Relaxed structures: C2/c Y2SiO5(10-1) on P63mc CdS(10-10)

1 cell of Y2SiO5(10-1) on 3 of CdS(10-10), with [010] along [0001]; the film is strained by +0.9% and −0.3% in the plane and +0.0% along its normal. The learned potential PET-MAD placed the film on the substrate, for up to three pairs of terminations. DFT then relaxed up to 6 Å on each side of the interface, with the rest of the substrate held and the rest of the film rigid, and the same atoms of each slab alone.

The interface (36 Cd, 80 O, 36 S, 16 Si and 32 Y atoms), relaxed in r2SCAN+rVV10:
200
Lattice="0 6.7608 0 -12.4477 0 0 0 0 53.76" pbc="T T F"
S -10.373 4.019 6.701
S -6.224 4.019 6.701
S -2.075 4.019 6.701
Cd -10.37 6.305 7.453
Cd -6.221 6.305 7.453
Cd -2.071 6.305 7.453
Cd -8.298 3.365 7.942
Cd -4.149 3.365 7.942
Cd 0 3.365 7.942
S -12.446 0.775 8.09
S -8.297 0.775 8.09
S -4.147 0.775 8.09
S -8.298 4.176 10.407
S -4.149 4.176 10.407
S 0 4.176 10.407
Cd -8.298 6.713 10.509
Cd -4.149 6.713 10.509
Cd 0 6.713 10.509
S -10.373 0.842 11.633
S -6.224 0.842 11.633
S -2.075 0.842 11.633
Cd -10.373 3.383 11.633
Cd -6.224 3.383 11.633
Cd -2.075 3.383 11.633
Cd -10.373 0.003 14.029
Cd -6.224 0.003 14.029
Cd -2.075 0.003 14.029
S -10.373 4.223 14.029
S -6.224 4.223 14.029
S -2.075 4.223 14.029
S -8.299 0.842 15.227
S -4.149 0.842 15.227
S 0 0.842 15.227
Cd -8.299 3.383 15.227
Cd -4.149 3.383 15.227
Cd 0 3.383 15.227
Cd -8.299 0.003 17.622
Cd -4.149 0.003 17.622
Cd 0 0.003 17.622
S -8.299 4.223 17.622
S -4.149 4.223 17.622
S 0 4.223 17.622
S -10.373 0.842 18.82
S -6.224 0.842 18.82
S -2.075 0.842 18.82
Cd -10.373 3.383 18.82
Cd -6.224 3.383 18.82
Cd -2.075 3.383 18.82
Cd -10.373 0.003 21.216
Cd -6.224 0.003 21.216
Cd -2.075 0.003 21.216
S -10.373 4.223 21.216
S -6.224 4.223 21.216
S -2.075 4.223 21.216
Cd -8.287 3.21 22.169
S -8.302 0.709 22.359
S -12.441 0.889 22.396
Cd -0.005 3.428 22.385
S -4.144 0.847 22.494
Cd -4.182 3.408 22.526
S -8.189 3.803 24.563
Cd -8.256 6.298 24.607
Cd -0.054 0.289 24.849
S -12.281 4.393 24.767
S -4.399 4.342 24.963
Cd -4.1 0.233 25.053
Cd -10.302 2.834 25.434
Cd -2.087 3.794 25.664
S -10.192 0.378 25.949
S -2.01 1.328 26.048
S -6.43 0.375 26.054
Cd -6.408 2.828 26.117
O -10.323 3.585 27.5
O -7.682 4.454 27.526
O -1.606 5.235 27.479
O -4.021 6.7 27.827
Y -11.855 5.238 27.852
Y -5.662 5.179 28.059
O -5.364 2.92 28.159
Si -8.992 4.022 28.341
O -11.608 0.482 28.433
Si -2.75 5.877 28.448
Y -3.319 2.205 28.879
Y -9.519 0.753 28.987
O -3.499 4.601 29.165
O -9.613 5.277 29.193
O -8.619 2.793 29.359
O -2.238 0.188 29.556
O -7.214 0.302 29.675
O -1.221 2.79 29.655
Y -6.476 2.445 30.081
O -12.39 5.158 30.092
Y -0.244 0.801 30.229
O -6.188 4.694 30.207
O -4.326 2.458 30.801
Si -0.631 3.824 30.771
O -10.468 0.519 30.915
Si -6.822 6.05 30.905
Y -3.969 4.861 31.404
Y -10.236 4.952 31.398
O -11.764 3.117 31.452
O -5.507 6.59 31.684
O -1.786 4.213 31.835
O -8.069 5.678 31.84
O -6.754 2.25 32.372
O -0.484 0.811 32.461
O -9.272 3.223 32.648
O -3.034 6.606 32.629
Y -10.785 1.487 32.845
Y -4.557 1.551 32.843
O -4.229 3.855 33.336
O -10.454 5.943 33.337
Si -1.734 0.443 33.398
Si -7.957 2.6 33.401
Y -2.073 4.045 34.078
Y -8.302 5.754 34.083
O -8.578 1.274 34.156
O -2.34 1.769 34.154
O -7.48 3.667 34.536
O -1.262 6.142 34.538
O -12.387 3.659 34.766
O -6.17 6.136 34.764
O -5.073 1.767 35.15
O -11.31 1.27 35.15
Y -5.349 4.049 35.219
Y -11.579 5.755 35.224
Si -5.696 0.44 35.902
Si -11.919 2.596 35.905
O -3.197 3.861 35.965
O -9.422 5.942 35.966
Y -9.096 1.487 36.458
Y -2.87 1.556 36.458
O -10.617 3.211 36.668
O -4.394 6.609 36.676
O -6.917 0.807 36.891
O -0.687 2.209 36.895
O -5.629 4.212 37.472
O -11.845 5.613 37.477
O -8.145 3.207 37.704
O -1.92 6.571 37.693
Y -9.665 4.932 37.91
Y -3.446 4.867 37.911
O -9.338 0.474 38.402
O -3.115 2.562 38.403
Si -6.842 3.823 38.465
Si -0.617 5.981 38.468
Y -7.181 0.665 39.145
Y -0.963 2.374 39.149
O -1.238 4.655 39.223
O -7.448 5.149 39.22
O -0.14 0.287 39.602
O -6.37 2.762 39.604
O -5.047 0.278 39.832
O -11.278 2.756 39.83
O -3.971 4.651 40.217
O -10.182 5.147 40.216
Y -10.457 0.668 40.286
Y -4.239 2.375 40.291
O -8.306 0.481 41.031
O -2.082 2.562 41.032
Si -10.805 3.821 40.968
Si -4.58 5.977 40.972
Y -7.978 4.936 41.524
Y -1.756 4.868 41.525
O -9.502 3.228 41.743
O -3.278 6.591 41.734
O -12.013 4.181 41.983
O -5.785 5.622 41.993
O -10.692 0.756 42.506
O -4.468 2.291 42.51
O -7.011 3.222 42.724
O -0.788 6.581 42.725
Y -8.522 1.498 42.939
Y -2.297 1.551 42.941
Si -11.929 0.432 43.473
Si -5.705 2.616 43.477
O -2.041 3.947 43.521
O -8.261 5.862 43.52
O -6.323 1.247 44.147
O -0.099 1.803 44.139
Y -12.293 4.077 44.305
Y -6.07 5.734 44.309
O -5.295 3.622 44.694
O -11.519 6.19 44.693
O -9.109 1.367 45.084
O -2.882 1.68 45.087
O -10.276 3.775 45.367
Y -3.082 3.957 45.395
Y -9.306 5.852 45.39
O -4.053 6.034 45.372
O -1.049 3.603 46.111
O -7.277 6.206 46.115
Si -3.529 0.608 46.203
Si -9.754 2.44 46.198
Y -6.829 1.531 46.36
Y -0.605 1.515 46.353
O -4.739 1.414 46.904
O -10.966 1.638 46.901
O -2.217 0.234 47.07
O -8.442 2.812 47.067

The strained slab of C2/c Y2SiO5(10-1) alone (80 O, 16 Si and 32 Y atoms), relaxed in r2SCAN+rVV10:
128
Lattice="0 6.7608 0 -12.4477 0 0 0 0 33.6" pbc="T T F"
O -10.321 3.596 6.945
O -4.098 6.213 6.954
O -7.784 4.744 7.083
O -1.56 5.064 7.08
Y -11.929 4.908 7.61
Y -5.705 4.894 7.612
Si -9.007 3.981 7.805
Si -2.783 5.82 7.809
O -11.482 0.231 7.882
O -5.262 2.81 7.883
Y -9.458 0.59 8.596
Y -3.238 2.443 8.595
O -2.262 0.377 8.668
O -8.488 2.659 8.659
O -3.418 4.716 8.893
O -9.643 5.079 8.895
O -7.241 0.235 9.283
O -1.02 2.805 9.277
Y -0.231 0.697 9.683
Y -6.459 2.345 9.684
O -6.205 4.618 9.836
O -12.428 5.181 9.835
O -10.493 0.559 10.471
O -4.272 2.477 10.47
Si -0.604 3.808 10.495
Si -6.828 5.99 10.501
Y -10.234 4.93 11.044
Y -4.01 4.865 11.043
O -11.745 3.193 11.243
O -5.52 6.599 11.25
O -1.839 4.13 11.47
O -8.064 5.667 11.473
O -0.521 0.793 11.995
O -6.745 2.238 11.999
O -9.259 3.203 12.246
O -3.036 6.594 12.244
Y -10.782 1.484 12.46
Y -4.554 1.548 12.458
Si -1.731 0.44 13.013
Si -7.954 2.597 13.016
O -4.226 3.852 12.951
O -10.451 5.939 12.952
Y -2.07 4.042 13.693
Y -8.299 5.751 13.698
O -8.575 1.271 13.772
O -2.337 1.766 13.769
O -7.477 3.664 14.151
O -1.259 6.139 14.153
O -12.384 3.656 14.381
O -6.167 6.133 14.379
O -11.308 1.267 14.765
O -5.07 1.764 14.765
Y -5.346 4.045 14.835
Y -11.576 5.752 14.84
Si -5.693 0.437 15.517
Si -11.916 2.593 15.521
O -3.194 3.858 15.58
O -9.419 5.939 15.581
Y -9.093 1.484 16.073
Y -2.867 1.553 16.073
O -10.614 3.208 16.283
O -4.391 6.606 16.292
O -6.914 0.804 16.506
O -0.684 2.205 16.511
O -5.626 4.208 17.087
O -11.842 5.61 17.092
O -8.142 3.204 17.319
O -1.917 6.568 17.308
Y -9.662 4.929 17.525
Y -3.443 4.864 17.527
O -9.335 0.471 18.017
O -3.112 2.559 18.019
Si -6.839 3.82 18.08
Si -0.614 5.977 18.083
Y -7.178 0.662 18.76
Y -0.96 2.371 18.764
O -1.235 4.652 18.838
O -7.445 5.146 18.836
O -0.137 0.284 19.218
O -6.368 2.759 19.219
O -5.045 0.275 19.447
O -11.275 2.753 19.445
O -3.968 4.647 19.832
O -10.179 5.144 19.831
Y -10.454 0.665 19.901
Y -4.236 2.372 19.906
O -8.303 0.478 20.646
O -2.079 2.559 20.648
Si -10.802 3.817 20.584
Si -4.577 5.973 20.587
Y -7.975 4.933 21.139
Y -1.754 4.864 21.14
O -3.275 6.588 21.35
O -9.5 3.225 21.358
O -12.011 4.178 21.599
O -5.782 5.619 21.608
O -10.689 0.753 22.121
O -4.465 2.288 22.125
O -7.008 3.219 22.34
O -0.785 6.577 22.34
Y -8.519 1.495 22.554
Y -2.294 1.547 22.556
Si -11.926 0.429 23.088
Si -5.702 2.613 23.092
O -2.038 3.944 23.136
O -8.258 5.859 23.136
O -6.32 1.244 23.762
O -0.097 1.8 23.754
Y -12.29 4.074 23.921
Y -6.067 5.731 23.925
O -5.292 3.619 24.309
O -11.516 6.187 24.308
O -9.106 1.364 24.699
O -2.879 1.677 24.703
O -10.273 3.772 24.983
Y -3.079 3.953 25.01
Y -9.303 5.849 25.006
O -4.05 6.031 24.988
O -1.046 3.6 25.726
O -7.274 6.203 25.73
Si -3.526 0.605 25.818
Si -9.751 2.437 25.813
Y -6.826 1.528 25.975
Y -0.602 1.512 25.969
O -4.737 1.411 26.519
O -10.963 1.634 26.516
O -2.214 0.231 26.685
O -8.439 2.808 26.682

The interface (36 Cd, 80 O, 36 S, 16 Si and 32 Y atoms), relaxed in r2SCAN+rVV10:
200
Lattice="0 6.7608 0 -12.4477 0 0 0 0 53.76" pbc="T T F"
S -10.373 4.019 6.664
S -6.224 4.019 6.664
S -2.075 4.019 6.664
Cd -10.37 6.305 7.416
Cd -6.221 6.305 7.416
Cd -2.071 6.305 7.416
Cd -8.298 3.365 7.904
Cd -4.149 3.365 7.904
Cd 0 3.365 7.904
S -12.446 0.775 8.053
S -8.297 0.775 8.053
S -4.147 0.775 8.053
S -8.298 4.176 10.37
S -4.149 4.176 10.37
S 0 4.176 10.37
Cd -8.298 6.713 10.472
Cd -4.149 6.713 10.472
Cd 0 6.713 10.472
S -10.373 0.842 11.596
S -6.224 0.842 11.596
S -2.075 0.842 11.596
Cd -10.373 3.383 11.596
Cd -6.224 3.383 11.596
Cd -2.075 3.383 11.596
Cd -10.373 0.003 13.992
Cd -6.224 0.003 13.992
Cd -2.075 0.003 13.992
S -10.373 4.223 13.992
S -6.224 4.223 13.992
S -2.075 4.223 13.992
S -8.299 0.842 15.19
S -4.149 0.842 15.19
S 0 0.842 15.19
Cd -8.299 3.383 15.19
Cd -4.149 3.383 15.19
Cd 0 3.383 15.19
Cd -8.299 0.003 17.585
Cd -4.149 0.003 17.585
Cd 0 0.003 17.585
S -8.299 4.223 17.585
S -4.149 4.223 17.585
S 0 4.223 17.585
S -10.373 0.842 18.783
S -6.224 0.842 18.783
S -2.075 0.842 18.783
Cd -10.373 3.383 18.783
Cd -6.224 3.383 18.783
Cd -2.075 3.383 18.783
Cd -10.373 0.003 21.179
Cd -6.224 0.003 21.179
Cd -2.075 0.003 21.179
S -10.373 4.223 21.179
S -6.224 4.223 21.179
S -2.075 4.223 21.179
S -4.167 0.96 22.141
S -12.432 0.787 22.298
Cd -12.436 3.312 22.328
Cd -4.163 3.446 22.307
S -8.302 0.87 22.547
Cd -8.296 3.448 22.531
S -4.296 4.599 24.54
Cd -4.22 0.351 24.553
Cd -0.102 6.648 24.636
S -12.119 4.057 24.753
Cd -8.183 0.148 25.049
S -8.198 4.346 24.956
S -2.063 1.403 25.178
Cd -2.068 3.96 25.29
S -5.935 1.109 26.147
Cd -6.015 3.623 26.084
S -10.69 6.738 26.242
Cd -11.323 2.402 26.525
O -9.25 2.467 27.532
O -2.738 3.982 27.465
Y -8.747 4.58 27.748
O -1.779 6.515 27.697
O -8.158 6.669 27.757
Y -2.466 1.825 27.88
O -6.549 4.447 28.105
O -0.29 2.069 28.22
Si -8.785 1.233 28.49
Si -2.451 5.238 28.462
Y -12.179 6.619 28.82
Y -6.038 6.643 28.753
O -3.825 5.742 29.194
O -10.074 0.769 29.358
O -7.462 1.598 29.378
O -1.217 4.934 29.487
O -4.74 1.708 29.633
O -10.958 4.754 29.588
O -8.527 4.06 29.93
O -2.307 2.452 30.017
Y -6.418 3.404 30.103
Y -0.183 3.113 30.183
Si -9.874 4.335 30.749
O -6.189 5.673 30.723
O -12.416 0.82 30.772
Si -3.68 2.176 30.794
O -10.572 3.06 31.512
O -4.378 3.477 31.503
Y -4.056 5.755 31.482
Y -10.263 0.771 31.555
O -9.575 5.43 31.905
O -3.391 1.087 31.957
O -8.175 1.06 32.257
O -1.99 5.464 32.268
O -0.833 3.037 32.542
O -7.077 3.494 32.516
Y -1.149 0.764 32.632
Y -7.352 5.755 32.617
Si -7.689 2.19 33.313
Si -1.465 4.346 33.316
O -11.415 0.931 33.377
O -5.191 5.611 33.376
Y -11.089 3.237 33.869
Y -4.863 3.306 33.869
O -6.387 1.598 34.087
O -0.163 4.96 34.079
O -8.91 2.557 34.302
O -2.68 3.958 34.306
O -1.391 0.602 34.888
O -7.622 5.961 34.882
O -3.913 1.56 35.104
O -10.138 4.957 35.115
Y -5.439 6.617 35.322
Y -11.659 6.682 35.321
O -11.331 2.224 35.813
O -5.108 4.312 35.814
Si -2.611 0.969 35.878
Si -8.835 5.573 35.876
O -9.441 0.138 36.631
Y -9.174 2.415 36.555
Y -2.956 4.123 36.56
O -3.231 6.404 36.634
O -2.133 2.037 37.013
O -8.364 4.512 37.015
O -7.041 2.028 37.243
O -0.824 4.505 37.241
O -12.175 0.136 37.627
O -5.964 6.4 37.627
Y -0.003 2.418 37.697
Y -6.232 4.124 37.702
Si -6.573 0.966 38.383
O -10.299 2.231 38.442
O -4.075 4.312 38.443
Si -0.35 5.57 38.379
Y -3.75 6.617 38.936
Y -9.971 6.686 38.935
O -5.271 1.58 39.145
O -11.496 4.978 39.154
O -7.789 0.578 39.373
O -1.571 5.937 39.368
O -0.283 2.581 39.949
O -6.499 3.982 39.954
O -2.798 1.576 40.181
O -9.022 4.94 40.17
Y -10.547 3.237 40.389
Y -4.319 3.301 40.387
O -10.216 0.932 40.881
Si -1.496 2.193 40.942
Si -7.719 4.35 40.945
O -3.991 5.604 40.879
Y -8.064 0.743 41.626
Y -1.835 5.795 41.622
O -8.34 3.024 41.7
O -2.102 3.518 41.698
O -1.014 1.127 42.064
O -7.248 5.414 42.073
O -5.918 1.063 42.367
O -12.143 5.476 42.377
O -11.026 3.085 42.692
O -4.798 3.451 42.69
Y -11.357 0.808 42.826
Y -5.132 5.73 42.822
O -9.184 0.963 43.495
Si -5.44 2.155 43.468
Si -11.666 4.38 43.472
O -2.958 5.573 43.491
Y -2.627 3.205 44.027
Y -8.852 3.332 44.028
O -4.216 1.571 44.36
O -6.676 2.618 44.389
O -0.454 3.916 44.395
O -10.442 4.961 44.368
O -11.509 0.699 45.114
O -1.654 1.426 45.068
O -7.88 5.11 45.073
O -5.287 5.839 45.108
Y -9.309 0.101 45.42
Y -3.087 6.437 45.415
O -8.919 2.268 45.945
O -2.699 4.268 45.945
Si -0.381 1.026 46.037
Si -6.603 5.511 46.036
Y -6.933 2.348 46.531
Y -0.715 4.19 46.534
O -7.17 0.164 46.674
O -0.951 6.373 46.673
O -0.104 2.206 47.094
O -6.321 4.33 47.091

The strained slab of C2/c Y2SiO5(10-1) alone (80 O, 16 Si and 32 Y atoms), relaxed in r2SCAN+rVV10:
128
Lattice="0 6.7608 0 -12.4477 0 0 0 0 33.6" pbc="T T F"
O -9.093 2.218 6.84
O -2.862 4.319 6.84
O -2.03 0.154 7.251
O -8.26 6.381 7.25
Y -2.254 2.338 7.403
Y -8.483 4.197 7.404
Si -8.818 1.033 7.894
Si -2.592 5.504 7.895
O -0.272 2.26 7.992
O -6.499 4.276 7.99
Y -12.332 0.098 8.52
Y -6.11 6.438 8.516
O -10.134 0.711 8.822
O -3.912 5.829 8.817
O -7.537 1.432 8.854
O -1.315 5.106 8.861
O -2.504 2.612 9.545
O -8.727 3.926 9.547
O -11.19 4.961 9.544
O -4.967 1.573 9.55
Y -6.563 3.209 9.905
Y -0.339 3.327 9.905
O -0.013 0.964 10.443
O -6.237 5.573 10.44
Si -3.751 2.154 10.458
Si -9.975 4.386 10.458
Y -10.282 0.811 11.11
Y -4.06 5.733 11.106
O -10.623 3.089 11.231
O -4.4 3.452 11.229
O -3.28 1.064 11.563
O -9.508 5.477 11.562
O -8.164 1.121 11.854
O -1.951 5.415 11.863
O -0.862 3.021 12.23
O -7.096 3.52 12.226
Y -1.136 0.753 12.315
Y -7.36 5.783 12.31
O -11.416 0.931 13.045
Si -7.691 2.19 12.981
Si -1.466 4.346 12.984
O -5.192 5.612 13.044
Y -11.09 3.237 13.537
Y -4.864 3.306 13.537
O -0.164 4.961 13.747
O -6.389 1.598 13.755
O -8.911 2.557 13.97
O -2.682 3.959 13.975
O -1.392 0.602 14.556
O -7.623 5.962 14.55
O -3.915 1.56 14.772
O -10.139 4.957 14.783
Y -5.44 6.618 14.99
Y -11.66 6.682 14.989
Si -2.612 0.97 15.546
O -11.332 2.224 15.481
O -5.109 4.312 15.482
Si -8.836 5.573 15.544
Y -9.175 2.415 16.224
Y -2.957 4.124 16.228
O -9.443 0.138 16.299
O -3.233 6.405 16.302
O -2.135 2.037 16.681
O -8.365 4.512 16.683
O -7.042 2.029 16.911
O -0.825 4.506 16.909
O -12.176 0.137 17.295
O -5.966 6.401 17.296
Y -0.004 2.418 17.365
Y -6.234 4.125 17.37
Si -0.351 5.571 18.047
Si -6.574 0.966 18.051
O -10.3 2.231 18.11
O -4.077 4.312 18.111
Y -3.751 6.618 18.604
Y -9.973 6.686 18.603
O -5.272 1.58 18.813
O -11.497 4.979 18.822
O -7.79 0.578 19.041
O -1.572 5.938 19.036
O -0.284 2.581 19.617
O -6.5 3.983 19.622
O -2.8 1.577 19.849
O -9.023 4.941 19.838
Y -10.548 3.237 20.057
Y -4.32 3.301 20.055
O -10.218 0.932 20.549
O -3.993 5.605 20.547
Si -1.497 2.193 20.61
Si -7.72 4.35 20.613
Y -8.066 0.743 21.294
Y -1.836 5.795 21.29
O -8.341 3.024 21.368
O -2.103 3.519 21.366
O -1.016 1.128 21.732
O -7.249 5.414 21.741
O -5.919 1.063 22.035
O -12.144 5.477 22.045
O -11.027 3.086 22.36
O -4.8 3.451 22.358
Y -11.359 0.808 22.494
Y -5.134 5.731 22.49
Si -5.442 2.155 23.136
Si -11.668 4.38 23.141
O -9.185 0.964 23.163
O -2.959 5.574 23.159
Y -2.628 3.205 23.695
Y -8.853 3.333 23.696
O -4.218 1.571 24.028
O -10.444 4.962 24.036
O -6.678 2.619 24.057
O -0.455 3.916 24.064
O -1.656 1.427 24.736
O -7.882 5.11 24.741
O -11.511 0.699 24.782
O -5.288 5.839 24.777
Y -9.31 0.101 25.088
Y -3.088 6.438 25.083
O -8.921 2.268 25.613
O -2.7 4.268 25.613
Si -0.382 1.027 25.705
Si -6.604 5.511 25.704
Y -6.934 2.348 26.199
Y -0.716 4.191 26.202
O -7.171 0.165 26.342
O -0.952 6.374 26.341
O -0.105 2.207 26.762
O -6.322 4.331 26.759
